Relaxed structures: Fm-3m Ca(110) on P213 OsSi(110)

3 cells of Ca(110) on 2 of OsSi(110), with [1-1-2] along [1-10]; the film is strained by −1.4% and −1.4% in the plane and +0.7% along its normal. The learned potential PET-MAD placed the film on the substrate, for up to three pairs of terminations. DFT then relaxed up to 6 Å on each side of the interface, with the rest of the substrate held and the rest of the film rigid, and the same atoms of each slab alone.

The interface (Ca18Os56Si56), relaxed in r2SCAN+rVV10:
130
Lattice="0 6.7093 0 -9.4883 0 0 0 0 48" pbc="T T F"
Si -6.626 3.384 7.217
Si -1.882 3.384 7.217
Si -7.579 0.673 7.845
Si -2.835 0.673 7.845
Os -8.927 2.669 7.779
Os -4.183 2.669 7.779
Os -5.261 0.17 8.553
Os -0.517 0.17 8.553
Os -7.592 5.117 8.592
Os -2.848 5.117 8.592
Si -5.136 4.556 9.177
Si -0.392 4.556 9.177
Os -6.537 2.534 9.456
Os -1.793 2.534 9.456
Si -9.061 1.802 9.995
Si -4.317 1.802 9.995
Si -6.682 6.692 10.46
Si -1.938 6.692 10.46
Si -7.507 3.993 11.074
Si -2.763 3.993 11.074
Os -8.917 5.882 11.057
Os -4.173 5.882 11.057
Os -7.691 1.683 11.915
Os -2.947 1.683 11.915
Os -5.323 3.368 11.903
Os -0.579 3.368 11.903
Si -5.153 1.099 12.725
Si -0.409 1.099 12.725
Os -6.522 5.872 12.725
Os -1.778 5.872 12.725
Si -9.079 5.032 13.303
Si -4.335 5.032 13.303
Si -6.707 3.355 13.824
Si -1.963 3.355 13.824
Si -7.525 0.578 14.402
Si -2.781 0.578 14.402
Os -8.894 2.515 14.402
Os -4.15 2.515 14.402
Os -5.338 0 15.242
Os -0.594 0 15.242
Os -7.71 5.032 15.24
Os -2.966 5.032 15.24
Os -6.522 2.517 16.08
Os -1.778 2.517 16.08
Si -5.153 4.454 16.08
Si -0.409 4.454 16.08
Si -9.079 1.677 16.658
Si -4.335 1.677 16.658
Si -6.707 0 17.179
Si -1.963 0 17.179
Si -7.525 3.933 17.757
Si -2.781 3.933 17.757
Os -8.894 5.869 17.757
Os -4.15 5.869 17.757
Os -7.71 1.677 18.595
Os -2.966 1.677 18.595
Os -5.338 3.355 18.597
Os -0.594 3.355 18.597
Si -5.153 1.099 19.434
Si -0.409 1.099 19.434
Os -6.522 5.872 19.434
Os -1.778 5.872 19.434
Si -9.079 5.032 20.013
Si -4.335 5.032 20.013
Si -6.707 3.355 20.534
Si -1.963 3.355 20.534
Si -7.525 0.578 21.112
Si -2.781 0.578 21.112
Os -8.894 2.515 21.112
Os -4.15 2.515 21.112
Os -7.71 5.032 21.949
Os -2.966 5.032 21.949
Os -5.338 0 21.952
Os -0.594 0 21.952
Os -6.522 2.517 22.789
Os -1.778 2.517 22.789
Si -5.153 4.454 22.789
Si -0.409 4.454 22.789
Si -9.079 1.677 23.367
Si -4.335 1.677 23.367
Si -6.707 0 23.888
Si -1.963 0 23.888
Si -7.525 3.933 24.466
Si -2.781 3.933 24.466
Os -8.894 5.869 24.466
Os -4.15 5.869 24.466
Os -7.692 1.668 25.306
Os -2.953 1.667 25.284
Os -5.328 3.349 25.298
Os -0.56 3.337 25.314
Si -5.155 1.048 26.123
Os -6.558 5.855 26.132
Os -1.794 5.851 26.103
Si -0.37 1.036 26.176
Si -9.057 5.047 26.749
Si -4.352 5.046 26.724
Si -1.945 3.171 27.184
Si -6.715 3.256 27.209
Os -4.152 2.427 27.777
Si -2.8 0.445 27.948
Os -8.887 2.392 27.898
Si -7.49 0.458 28.035
Os -2.91 4.811 28.552
Os -0.549 6.564 28.589
Os -5.207 6.653 28.605
Os -7.639 4.86 28.668
Si -0.513 4.33 29.258
Si -5.121 4.426 29.44
Os -1.83 2.352 29.48
Os -6.431 2.486 29.493
Si -4.203 1.665 30.09
Si -9.233 1.319 30.236
Ca -2.491 6.11 31.026
Ca -6.472 0.071 31.146
Ca -8.385 3.68 31.496
Ca -1.994 2.507 32.382
Ca -5.23 3.501 32.444
Ca -8.953 0.153 33.322
Ca -5.213 0.588 34.788
Ca -2.142 5.185 34.973
Ca -8.262 3.225 35.081
Ca -1.96 1.854 36.934
Ca -5.123 4.09 36.934
Ca -8.286 6.327 36.934
Ca -5.128 0.731 38.875
Ca -8.291 2.968 38.875
Ca -1.966 5.204 38.875
Ca -1.966 1.851 40.798
Ca -5.129 4.087 40.798
Ca -8.292 6.323 40.798

The strained slab of Fm-3m Ca(110) alone (Ca18), relaxed in r2SCAN+rVV10:
18
Lattice="0 6.7093 0 -9.4883 0 0 0 0 23.04" pbc="T T F"
Ca -5.115 0.678 6.676
Ca -8.275 2.921 6.678
Ca -1.945 5.162 6.675
Ca -1.951 1.807 8.585
Ca -5.113 4.037 8.583
Ca -8.275 6.277 8.587
Ca -5.109 0.687 10.51
Ca -8.272 2.926 10.511
Ca -1.947 5.162 10.51
Ca -1.945 1.81 12.5
Ca -5.108 4.047 12.5
Ca -8.271 6.283 12.5
Ca -5.114 0.688 14.442
Ca -8.277 2.924 14.442
Ca -1.951 5.161 14.442
Ca -1.952 1.807 16.365
Ca -5.114 4.043 16.365
Ca -8.277 6.28 16.365
